Relaxed structures: amorphous SiO2/HfO2 with an oxide layer of 75% Y and 25% V

Each slab has the added oxide between SiO2 below and HfO2 above. Learned potentials melted, quenched and relaxed it. DFT then relaxed only its middle, for up to 12 steps.

A slab (Hf24O110Si24V2Y6), relaxed in r2SCAN:
166
Lattice="10.5 0 0 0 10.5 0 0 0 29" pbc="T T F"
O 4.976 3.59 5.035
O 7.311 4.863 5.087
O 5.118 6.359 5.096
O 6.064 8.851 5.148
O 5.819 0.955 5.237
O 8.697 2.614 5.341
O 8.28 0.032 5.368
O 0.345 1.408 5.414
O 3.318 1.573 5.514
Si 5.746 4.946 5.552
Si 4.845 2.131 5.787
O 9.864 5.05 5.845
Si 5.002 7.804 5.825
O 3.46 8.271 5.751
Si 6.719 10.214 5.772
Si 9.296 1.217 5.918
Si 8.514 4.124 5.899
Si 1.825 1.175 6.092
O 1.703 10.051 6.097
O 1.164 7.209 6.302
Si 2.095 8.552 6.577
Si 0.31 5.913 6.876
O 5.679 4.941 7.184
O 5.481 2.404 7.297
O 1.847 2.175 7.38
O 7.958 3.794 7.396
O 5.318 7.782 7.425
O 6.62 9.999 7.41
O 9.252 0.925 7.547
O 1.253 4.799 7.609
Si 6.4 3.652 7.868
O 9.771 6.56 7.902
O 2.117 8.838 8.176
Si 1.799 3.466 8.358
Si 5.643 9.071 8.358
O 8.858 8.914 8.576
O 4.357 10.012 8.677
Si 8.986 0.013 8.855
Si 9.535 7.517 9.149
O 3.133 3.817 9.228
O 6.39 3.998 9.448
Si 2.922 9.639 9.392
O 0.77 2.828 9.492
O 10.361 0.211 9.658
O 2.348 0.644 9.721
O 6.186 8.508 9.708
O 7.771 0.404 9.866
O 0.408 7.293 10.005
Si 0.941 1.324 10.099
O 8.369 6.979 10.127
Si 7.069 7.695 10.746
O 2.977 8.88 10.811
Si 3.179 4.109 10.862
Si 6.238 4.779 10.867
O 2.206 5.437 11.045
Si 0.771 6.216 11.19
O 6.198 6.398 11.163
O 10.083 5.102 11.321
Si 7.402 0.056 11.437
O 4.741 4.379 11.351
O 0.649 1.402 11.689
O 7.495 4.223 11.736
O 2.852 2.857 11.799
O 7.47 8.915 11.753
O 6.034 0.736 11.865
O 8.642 0.667 12.311
Si 8.96 4.556 12.376
O 0.84 7.159 12.506
Si 9.89 1.597 12.641
Y 4.369 1.661 12.792
O 9.508 3.119 12.936
Y 2.617 8.62 12.921
O 8.849 5.574 13.598
O 3.541 10.407 13.69
O 10.49 1.012 14.072
Y 10.122 7.044 14.317
O 0.973 9.06 14.408
O 8.945 9.057 14.367
Si 10.228 10.002 14.714
O 1.597 6.109 14.829
O 4.663 2.031 15.039
O 3.599 7.999 15.1
O 4.163 5.233 15.374
V 3.011 6.456 15.648
O 6.545 9.627 15.59
Y 4.178 10.237 15.785
Y 0.876 2.014 15.998
V 8.047 9.263 16.113
O 9.778 10.434 16.2
Hf 4.578 3.443 16.341
O 8.125 7.504 16.272
O 6.603 4.606 16.444
O 10.014 3.622 16.512
O 7.4 1.639 16.626
O 2.57 3.336 16.579
O 2.281 0.458 16.758
Hf 8.125 3.409 17.039
O 2.459 6.441 17.291
Hf 7.01 6.328 17.564
O 7.968 9.623 17.846
O 5.195 2.387 18.035
O 5.259 10.023 18
O 5.189 6.26 18.143
Y 1.333 4.263 18.191
O 0.553 2.035 18.341
O 0.069 6.054 18.3
Hf 6.844 0.842 18.393
O 0.216 9.196 18.418
O 8.128 5.024 18.489
Hf 1.598 0.243 18.649
Hf 1.442 7.509 18.744
O 2.797 9.018 18.802
O 8.032 2.6 18.886
O 3.162 4.005 19.337
O 8.096 7.452 19.343
Hf 9.184 9.171 19.721
O 3.109 0.851 19.787
Hf 4.462 9.528 19.774
O 8.279 0.435 19.929
Hf 9.632 2.091 19.921
Hf 4.342 2.502 19.869
Hf 4.329 5.811 19.889
Hf 9.35 5.896 19.859
O 2.518 6.517 19.96
O 10.404 4.047 20.217
O 5.626 0.72 20.305
O 0.297 0.46 20.378
O 5.486 4.137 20.431
O 0.041 7.581 20.393
O 5.208 7.699 20.374
O 4.24 2.347 22.017
O 9.491 2.343 22.017
O 4.243 5.84 22.012
O 9.49 5.845 22.012
O 4.24 9.356 22.01
O 9.489 9.355 22.008
O 1.516 2.345 22.216
O 6.766 2.342 22.206
O 1.513 5.842 22.209
O 6.764 5.838 22.213
O 1.513 9.346 22.206
O 6.763 9.341 22.209
Hf 0.397 0.595 22.501
Hf 5.647 0.592 22.498
Hf 0.399 4.091 22.504
Hf 5.647 4.088 22.503
Hf 0.4 7.595 22.496
Hf 5.653 7.59 22.499
Hf 2.984 2.343 23.603
Hf 8.231 2.339 23.599
Hf 2.985 5.842 23.595
Hf 8.236 5.839 23.598
Hf 2.984 9.347 23.593
Hf 8.236 9.344 23.595
O 1.831 0.592 24.027
O 4.273 0.595 23.972
O 7.08 0.592 24.024
O 9.522 0.591 23.973
O 1.835 4.096 24.03
O 4.275 4.094 23.976
O 7.083 4.087 24.028
O 9.523 4.094 23.972
O 1.838 7.594 24.018
O 4.277 7.596 23.965
O 7.088 7.59 24.024
O 9.527 7.596 23.965

A slab (Hf24O110Si24V2Y6), relaxed in r2SCAN:
166
Lattice="10.5 0 0 0 10.5 0 0 0 30" pbc="T T F"
O 4.485 0.013 5.041
O 4.401 7.62 5.103
O 4.502 2.638 5.587
Si 3.951 9.093 5.639
O 2.312 8.982 5.681
O 3.802 5.15 5.783
Si 5.057 1.201 6.038
O 6.688 1.162 6.202
O 2.048 3.235 6.415
Si 3.596 3.694 6.431
Si 4.222 6.594 6.384
O 0.42 6.954 6.817
Si 1.615 8.083 6.89
O 10.227 4.294 7.04
O 8.996 0.065 7.089
O 5.656 6.439 7.126
O 4.698 9.013 7.103
O 8.428 6.353 7.316
O 2.917 7.122 7.299
Si 7.608 0.792 7.519
Si 0.862 3.185 7.515
O 4.47 0.941 7.555
Si 9.959 5.845 7.557
O 0.477 1.61 7.698
O 0.916 9.347 7.691
Si 10.395 0.1 7.952
O 4.059 3.789 7.979
Si 6.963 6.134 8.018
O 6.933 4.547 8.309
Si 5.059 10.08 8.251
O 8.03 2.126 8.39
O 6.671 10.283 8.418
O 1.39 3.783 8.942
Si 7.125 3.211 9.181
O 10.191 5.715 9.175
O 7.125 7.046 9.355
O 5.67 2.604 9.512
Si 4.49 3.707 9.488
O 9.88 10.397 9.463
O 4.547 9.935 9.829
Si 0.45 4.538 10.009
O 4.976 5.191 9.969
O 3.287 3.157 10.382
O 7.709 3.51 10.64
O 10.169 3.327 10.736
Si 7.676 7.321 10.869
Si 9.24 10.148 10.919
O 8.163 8.915 10.97
O 1.267 5.254 11.191
O 8.655 1.113 11.389
Si 8.852 2.725 11.448
Si 5.135 5.756 11.495
Si 4.251 10.169 11.472
O 8.748 6.361 11.552
O 2.675 9.706 11.649
O 6.211 7.009 11.702
O 1.613 1.6 11.768
Si 3.017 2.406 11.759
O 3.609 6.24 11.849
O 4.198 1.303 11.941
O 0.028 9.836 11.854
Si 1.423 0.035 12.254
Si 2.373 5.328 12.344
O 5.539 4.496 12.388
O 5.187 9.561 12.623
O 2.954 3.774 12.767
O 8.843 3.259 12.984
Y 9.607 5.903 13.502
O 1.625 5.899 13.641
O 1.395 0.149 13.86
Y 6.332 7.905 14.064
Hf 4.762 4.082 14.192
O 8.65 7.537 14.168
O 6.407 2.861 14.281
Si 7.978 3.249 14.391
O 4.697 6.095 14.373
O 7.292 9.822 14.646
Y 5.464 0.438 14.686
O 3.921 2.25 14.715
O 8.134 4.77 14.905
O 2.549 8.5 14.96
O 8.615 2.136 15.37
O 1.285 2.691 15.399
Hf 2.787 6.529 15.367
V 1.807 9.95 15.406
O 5.018 9.024 15.658
O 3.283 4.385 15.796
Y 8.772 8.843 15.923
V 2.717 2.519 16.035
O 2.866 0.581 16.155
O 1.058 6.574 16.277
O 7.001 7.273 16.288
O 0.428 9.599 16.267
O 6.334 1.234 16.61
Si 7.956 1.567 16.755
O 4.089 6.598 16.975
O 8.786 0.289 17.209
Y 7.465 5.16 17.187
Hf 5.475 8.089 17.299
O 9.537 4.869 17.621
O 5.517 4.185 17.655
O 7.783 2.782 17.826
O 3.536 2.672 17.855
O 1.566 4.442 17.909
O 1.038 1.731 18.047
Hf 3.497 4.888 18.046
O 9.456 7.809 17.996
Hf 0.453 6.303 18.179
Hf 5.666 2.235 18.289
O 6.792 9.242 18.498
O 4.576 0.492 18.616
O 2.079 9.824 18.578
Y 10.373 10.442 18.742
Hf 0.006 3.398 18.759
O 2.362 6.658 18.824
O 6.685 6.451 18.93
Hf 2.681 1.198 19.231
O 4.581 8.187 19.202
Hf 8.109 7.998 19.471
Hf 2.569 8.383 19.849
O 9.605 1.973 19.891
O 4.051 4.841 20.029
O 10.381 5.178 19.97
O 6.281 1.575 20.137
Hf 5.65 10.001 20.112
O 1.47 3.095 20.274
O 8.982 9.606 20.277
Hf 5.179 6.526 20.403
O 0.713 8.075 20.4
O 1.307 0.483 20.759
O 3.831 2.102 20.8
O 3.726 9.942 20.945
O 6.483 8.165 20.985
O 8.916 7.102 21.148
O 3.543 7.279 21.467
Hf 0.083 2.003 21.626
Hf 2.806 3.75 21.656
Hf 10.243 5.59 21.96
O 6.091 5.783 22.013
Hf 10.11 8.962 21.969
Hf 5.465 2.015 22.067
O 6.293 10.458 22.155
O 1.748 5.329 22.3
Hf 2.652 0.238 22.535
O 9.842 3.662 22.581
Hf 7.514 7.281 22.616
O 9.8 0.494 22.678
O 1.9 2.166 22.707
O 4.534 3.79 22.809
O 1.367 9.293 22.839
O 7.322 2.369 22.873
O 0.28 7.204 23.087
Hf 2.371 7.362 23.09
O 8.456 8.96 23.234
O 8.578 5.703 23.323
O 4.368 0.98 23.359
Hf 8.09 0.619 23.793
Hf 5.175 5.503 23.832
O 3.488 9.094 23.791
Hf 5.408 9.545 23.772
O 5.973 7.573 23.943
Hf 8.214 3.745 24.008
O 3.421 6.234 24.334
O 6.56 4.504 24.806
O 8.812 2.09 24.912
O 6.648 10.426 24.963

A slab (Hf24O110Si24V2Y6), relaxed in r2SCAN:
166
Lattice="10.5 0 0 0 10.5 0 0 0 29" pbc="T T F"
O 0.985 2.749 5.076
O 1.237 5.369 5.203
O 4.037 5.784 5.274
O 2.299 7.861 5.428
O 2.121 0.061 5.45
O 10.129 0.573 5.451
O 9.185 4.072 5.659
Si 1.067 1.28 5.785
O 7.373 2.01 5.838
Si 0.334 4.105 5.773
O 6.572 4.59 5.762
Si 2.515 6.272 5.751
O 6.233 7.219 5.822
O 8.583 8.67 5.755
Si 5.492 5.781 6.088
Si 7.741 3.559 6.29
Si 1.964 9.177 6.325
O 6.373 9.893 6.295
Si 9.562 9.841 6.364
Si 7.108 8.425 6.454
Si 7.122 0.737 6.853
O 0.416 9.106 6.875
O 8.574 0.166 7.38
O 1.441 1.63 7.354
O 0.587 4.054 7.374
O 2.531 6.176 7.369
O 5.068 5.57 7.648
O 2.905 9.26 7.651
O 7.752 3.458 7.945
O 3.155 3.699 7.919
O 7.347 8.009 8.014
O 6.284 1.317 8.11
Si 1.657 3.068 8.091
Si 3.575 5.255 8.203
Si 7.108 2.394 9.017
Si 2.512 9.513 9.256
Si 7.535 7.368 9.48
O 1.313 2.963 9.632
O 1.014 8.952 9.624
O 7.391 5.798 9.656
O 2.534 0.556 9.826
O 3.505 5.577 9.78
O 9.137 7.616 9.803
O 3.707 8.656 9.935
O 8.409 1.985 9.976
O 6.072 3.114 9.979
O 6.382 8.121 10.373
Si 10.122 8.724 10.447
O 9.093 9.983 10.518
Si 1.74 1.745 10.66
Y 8.695 4.555 10.71
Si 4.914 8.4 10.976
Si 9.197 0.983 11.098
O 0.286 1.224 11.088
Si 3.818 5.532 11.364
Si 5.985 3.275 11.618
O 4.776 4.326 11.792
O 4.421 7.039 11.827
O 2.481 2.413 11.874
O 0.064 8.252 11.939
O 5.014 9.714 11.88
O 9.729 5.736 12.038
O 5.633 1.812 12.196
O 7.361 3.857 12.151
O 2.548 5.398 12.344
O 8.713 1.263 12.576
Si 5.176 0.448 12.911
Si 10.166 6.994 12.882
O 2.446 8.989 13.428
O 3.73 0.818 13.575
Y 2.4 3.521 13.692
Y 2.967 6.974 13.883
O 8.911 7.522 13.87
O 0.793 6.626 13.992
Si 2.533 10.384 14.133
O 6.107 10.443 14.091
O 1.291 0.976 14.339
O 0.156 3.676 14.289
Y 9.474 1.831 14.499
O 4.248 4.997 14.547
O 9.006 10.07 15.215
V 8.947 8.375 15.387
O 2.146 4.912 15.745
Y 0.129 5.282 15.68
O 2.747 10.219 15.782
O 7.623 2.052 16.038
O 3.066 2.426 16.019
Si 3.731 5.272 16.043
Y 6.825 10.493 15.986
O 7.446 8.129 16.147
V 1.911 1.248 16.222
O 3.658 6.943 16.203
O 10.251 7.662 16.247
O 0.32 1.974 16.429
O 4.39 4.535 17.356
O 9.11 3.882 17.816
O 5.914 9.589 17.775
O 2.097 1.137 18.029
O 5.449 1.737 17.981
Hf 7.413 2.556 17.975
O 1.78 8.967 18.042
O 1.687 6.439 18.076
O 8.827 6.582 18.127
Hf 3.391 7.697 18.147
O 8.914 9.126 18.098
O 8.955 1.307 18.22
O 1.812 3.674 18.216
O 5.385 6.955 18.246
Hf 3.643 2.738 18.305
Hf 0.065 7.875 18.423
Hf 7.163 7.978 18.394
Hf 0.111 2.593 18.463
O 6.918 4.198 19.145
Hf 5.471 0.13 19.489
Hf 8.805 5.212 19.534
Hf 5.329 5.415 19.544
O 3.804 9.319 19.474
Hf 1.81 5.151 19.635
Hf 1.987 10.319 19.618
Hf 8.898 10.421 19.661
O 3.768 4.066 19.808
O 0.015 4.067 19.912
O 3.49 6.602 19.948
O 0.168 9.302 19.916
O 7.125 9.313 19.944
O 0.268 1.316 20.035
O 3.665 1.353 19.987
O 7.153 1.405 19.959
O 0.092 6.581 20.052
O 7.141 6.568 20.07
O 1.882 0.206 21.698
O 5.391 0.209 21.695
O 8.893 0.208 21.691
O 1.88 5.457 21.699
O 5.39 5.462 21.695
O 8.887 5.462 21.702
O 1.885 2.73 21.897
O 5.388 2.733 21.888
O 8.886 2.736 21.889
O 1.895 7.983 21.894
O 5.395 7.986 21.886
O 8.898 7.983 21.894
Hf 0.134 1.615 22.18
Hf 3.638 1.618 22.183
Hf 7.139 1.618 22.177
Hf 0.144 6.866 22.188
Hf 3.644 6.869 22.181
Hf 7.144 6.869 22.182
Hf 1.886 4.201 23.283
Hf 5.389 4.203 23.277
Hf 8.886 4.202 23.282
Hf 1.895 9.451 23.283
Hf 5.397 9.451 23.278
Hf 8.897 9.454 23.278
O 7.148 0.242 23.646
O 3.637 5.493 23.649
O 0.139 0.24 23.652
O 3.641 0.242 23.651
O 0.132 3.049 23.709
O 3.64 3.053 23.708
O 7.136 3.052 23.705
O 0.138 5.491 23.66
O 7.135 5.494 23.655
O 0.149 8.299 23.715
O 3.65 8.301 23.709
O 7.144 8.302 23.707

A slab (Hf24O110Si24V2Y6), relaxed in r2SCAN:
166
Lattice="10.5 0 0 0 10.5 0 0 0 29" pbc="T T F"
O 5.09 1.649 5.093
O 2.459 2.173 5.109
O 3.092 10.142 5.076
O 7.808 2.2 5.358
O 2.63 7.328 5.383
Si 3.602 1.123 5.578
O 6.095 4.151 5.62
O 10.441 2.784 5.673
O 9.418 0.23 5.836
Si 6.279 2.517 5.81
O 2.141 4.635 5.766
O 0.182 6.115 5.828
Si 3.26 8.761 5.926
Si 1.507 3.139 6.005
Si 9.194 1.832 6.134
O 4.846 8.746 6.149
Si 1.749 6.162 6.159
O 8.343 5.433 6.265
O 9.32 8.074 6.393
Si 6.777 5.261 6.61
O 6.265 6.781 6.565
O 7.219 9.412 6.688
Si 9.443 6.507 6.764
Si 8.832 9.543 6.789
Si 6.088 8.315 7.055
O 3.617 1.126 7.209
O 6.202 2.205 7.409
O 2.619 8.9 7.404
O 1.699 2.822 7.6
O 8.988 1.961 7.759
O 1.749 6.509 7.766
O 6.53 4.688 8.11
Si 3.077 2.262 8.236
O 4.138 3.494 8.336
O 9.324 9.931 8.288
O 9.465 6.393 8.396
Si 5.746 3.326 8.487
Si 2.61 7.685 8.478
O 5.972 8.357 8.688
O 3.969 6.852 8.792
Si 9.327 0.924 8.936
O 0.346 1.162 9.311
O 2.89 1.55 9.669
O 1.766 8.206 9.75
Si 9.713 5.626 9.801
Si 4.983 7.747 9.775
O 6.16 2.848 9.96
O 8.341 1.19 10.181
O 9.46 4.014 10.176
Si 1.473 1.284 10.422
O 0.768 5.468 10.404
O 4.282 9.084 10.401
Si 7.017 1.809 10.88
O 8.781 6.417 10.87
O 5.716 7.002 11.019
O 6.048 0.507 11.06
O 1.196 2.694 11.18
Si 0.33 4.036 11.151
Si 1.321 8.78 11.201
O 1.414 10.42 11.244
O 10.204 8.532 11.43
Si 4.828 10.08 11.573
Si 9.157 7.476 12.017
O 3.737 0.463 12.297
O 7.225 2.55 12.283
O 2.126 8.232 12.445
O 7.746 8.227 12.41
Si 6.167 7.609 12.478
O 0.136 4.377 12.723
O 5.439 9.064 12.721
Y 4.526 2.368 13.172
O 9.632 6.822 13.428
O 2.66 3.216 13.771
O 5.957 6.754 13.77
O 1.01 0.973 14.018
Y 2.428 9.679 14.015
V 10.095 5.251 14.134
O 6.176 1.041 14.179
Y 7.633 9.894 14.245
Hf 7.508 2.686 14.367
O 5.676 3.713 14.456
O 8.87 1.202 14.563
Si 2.063 2.039 14.665
O 8.777 4.347 14.661
O 3.44 1.085 14.848
O 0.705 5.481 15.329
Y 5.189 7.334 15.754
O 3.435 8.63 15.761
O 6.314 9.29 15.795
O 1.092 9.584 15.777
Hf 10.341 0.638 15.938
O 1.341 2.271 16.101
O 8.857 9.546 16.108
Y 5.168 0.695 16.189
O 6.935 2.529 16.333
Hf 5.345 4.056 16.447
O 4.005 5.553 16.435
O 6.845 5.721 16.536
O 4.102 2.614 17.001
Y 2.011 5.864 17.265
Hf 2.281 9.155 17.408
O 9.32 1.375 17.582
Hf 7.584 9.194 17.615
O 0.827 7.675 17.724
O 6.114 7.741 17.799
O 1.187 0.432 17.933
O 3.851 10.428 17.912
O 6.612 0.478 17.979
Hf 2.375 2.167 18.128
O 1.448 3.999 18.158
V 7.323 5.695 18.194
O 6.274 4.101 18.269
Hf 7.601 2.458 18.376
O 8.696 4.441 18.351
O 8.533 7.022 18.374
O 3.321 7.528 18.442
O 8.951 9.461 19.114
Hf 10.187 0.601 19.407
Hf 10.24 7.726 19.398
Hf 5.029 0.704 19.522
Hf 10.348 3.937 19.489
Hf 5.018 7.573 19.461
O 3.567 1.975 19.632
O 9.012 2.317 19.832
O 6.356 6.071 19.761
O 6.365 2.097 19.936
O 0.993 2.232 19.867
O 0.536 5.852 19.852
O 0.906 9.316 19.94
O 5.863 9.292 19.948
O 4.982 0.545 21.585
O 10.232 0.55 21.574
O 4.978 4.04 21.587
O 10.228 4.046 21.574
O 4.979 7.536 21.587
O 10.23 7.547 21.576
O 2.261 0.545 21.769
O 7.51 0.543 21.779
O 2.257 4.049 21.772
O 7.504 4.04 21.787
O 2.259 7.547 21.771
O 7.508 7.542 21.782
Hf 1.144 2.296 22.053
Hf 6.393 2.29 22.074
Hf 1.143 5.797 22.055
Hf 6.393 5.791 22.073
Hf 1.144 9.297 22.055
Hf 6.396 9.292 22.069
Hf 3.728 0.543 23.166
Hf 8.985 0.544 23.164
Hf 3.726 4.044 23.168
Hf 8.985 4.041 23.166
Hf 3.726 7.543 23.168
Hf 8.983 7.543 23.165
O 5.023 2.29 23.546
O 10.28 2.296 23.531
O 5.024 5.789 23.546
O 10.279 5.794 23.532
O 5.022 9.293 23.537
O 10.278 9.299 23.53
O 2.581 2.296 23.582
O 7.838 2.29 23.599
O 2.581 5.797 23.587
O 7.839 5.794 23.596
O 2.58 9.295 23.59
O 7.837 9.294 23.596

A slab (Hf24O110Si24V2Y6), relaxed in r2SCAN:
166
Lattice="10.5 0 0 0 10.5 0 0 0 30" pbc="T T F"
O 4.387 8.602 5.497
O 2.157 7.042 5.637
O 7.006 9.18 5.662
O 1.742 9.541 5.715
O 4.971 0.527 5.907
O 9.665 8.575 5.924
Si 2.89 8.423 6.072
Si 5.517 9.542 6.213
O 10.315 5.756 6.316
O 10.125 0.453 6.444
O 5.868 2.868 6.351
O 2.182 4.626 6.376
O 7.888 6.806 6.42
O 8.047 4.34 6.521
Si 8.16 8.385 6.495
Si 0.329 9.527 6.534
Si 1.388 6 6.614
O 3.144 2.26 6.66
Si 4.702 1.822 6.818
O 0.4 2.81 6.835
Si 8.85 5.644 6.985
Si 1.938 3.24 7.139
Si 7.188 3.207 7.243
Si 9.874 1.693 7.416
O 8.286 2.009 7.399
O 3.113 8.473 7.689
O 5.635 9.435 7.827
O 1.496 6.551 8.145
O 8.072 8.752 8.09
O 0.643 9.047 8.072
O 4.987 1.571 8.411
O 8.966 5.626 8.609
Si 1.843 8.073 8.613
O 1.97 3.516 8.724
O 6.578 3.609 8.713
O 10.328 1.296 8.901
Si 6.776 9.222 8.954
Si 5.496 2.691 9.459
O 4.287 3.668 9.741
O 7.169 10.477 9.833
O 6.162 8.019 9.939
Si 2.778 3.291 10.106
Si 0.79 1.286 10.249
Si 8.731 5.381 10.176
O 2.09 8.165 10.173
O 2.376 1.717 10.286
O 8.714 3.771 10.29
O 5.958 2.042 10.839
O 0.787 10.317 10.846
O 7.339 5.92 10.979
O 10.015 6.03 10.951
Si 5.921 6.935 11.124
Si 6.891 0.767 11.223
O 4.46 6.154 11.208
O 0.17 2.364 11.296
Si 9.131 2.766 11.47
O 2.627 4.145 11.461
Si 1.646 9.094 11.451
O 8.315 1.406 11.627
Si 3.305 5.439 12.237
Si 0.327 6.662 12.219
O 0.443 8.28 12.217
O 2.938 9.389 12.32
O 6.231 10.375 12.329
O 1.876 6.251 12.44
O 6.15 7.451 12.638
O 8.884 3.691 12.781
Y 7.62 6.092 13.492
O 9.812 6.425 13.483
Y 4.668 9.702 13.495
O 3.957 5.213 13.694
Si 9.157 3.372 14.356
O 5.082 1.441 14.588
O 9.279 1.765 14.601
O 0.046 4.062 14.759
O 7.92 8.024 14.802
O 2.939 0.093 14.933
O 7.88 4.264 14.896
Y 10.262 7.636 15.294
O 10.481 9.809 15.317
V 3.716 1.517 15.474
O 2.814 3.043 15.518
O 5.356 8.734 15.452
Si 9.922 0.764 15.735
Y 4.021 4.917 15.912
O 6.216 6.193 15.851
V 6.681 7.885 15.96
O 1.719 7.792 16.213
O 0.798 1.435 16.404
Hf 0.86 3.558 16.458
O 8.964 6.433 16.694
Y 1.905 9.812 16.741
O 5.695 3.659 16.762
O 1.927 5.16 16.831
O 8.846 0.588 16.908
Hf 7.577 4.644 16.9
O 9.204 3.41 17.048
O 3.92 1.188 17.195
O 6.965 8.22 17.693
Y 1.961 6.857 18.248
O 0.087 8.537 18.223
O 4.114 5.963 18.305
Hf 5.446 2.24 18.439
O 3.773 8.525 18.389
Hf 8.647 1.764 18.464
O 0.764 3.135 18.532
O 3.642 3.416 18.556
O 7.256 3.41 18.596
Hf 8.962 7.336 18.56
O 6.872 0.939 18.668
O 7.328 5.971 18.764
Hf 5.461 7.313 18.943
Hf 2.374 1.94 19.037
O 1.84 10.496 18.988
O 10.188 5.891 19.104
O 9.794 0.777 19.733
O 4.124 1.042 19.74
Hf 0.373 4.353 20.123
Hf 3.827 4.716 20.108
O 2.051 5.57 20.117
Hf 0.151 9.561 20.068
Hf 3.635 9.625 20.084
Hf 7.111 4.546 20.238
O 9.104 8.271 20.426
O 5.516 3.27 20.453
O 8.984 3.557 20.533
O 5.478 5.861 20.458
O 5.296 8.506 20.512
O 1.949 8.534 20.602
O 2.053 3.01 20.675
O 0.236 4.398 22.255
O 3.737 4.399 22.256
O 7.239 4.396 22.256
O 0.245 9.649 22.251
O 3.744 9.644 22.252
O 7.238 9.648 22.254
O 0.237 1.873 22.449
O 3.74 1.871 22.442
O 7.235 1.87 22.447
O 0.234 7.122 22.45
O 7.242 7.118 22.444
O 3.738 7.119 22.452
Hf 1.988 2.988 22.735
Hf 5.487 2.99 22.737
Hf 8.986 2.988 22.737
Hf 1.987 8.236 22.735
Hf 5.491 8.236 22.736
Hf 8.987 8.238 22.735
Hf 0.239 0.401 23.835
Hf 3.74 0.4 23.833
Hf 7.237 0.402 23.838
Hf 3.735 5.65 23.842
Hf 0.233 5.65 23.84
Hf 7.238 5.652 23.839
O 1.985 4.354 24.211
O 5.485 4.358 24.212
O 8.986 4.358 24.211
O 1.992 9.605 24.206
O 5.491 9.607 24.208
O 8.992 9.611 24.203
O 1.992 1.546 24.258
O 5.485 1.551 24.265
O 8.986 1.551 24.264
O 1.981 6.797 24.265
O 5.49 6.799 24.263
O 8.984 6.802 24.27
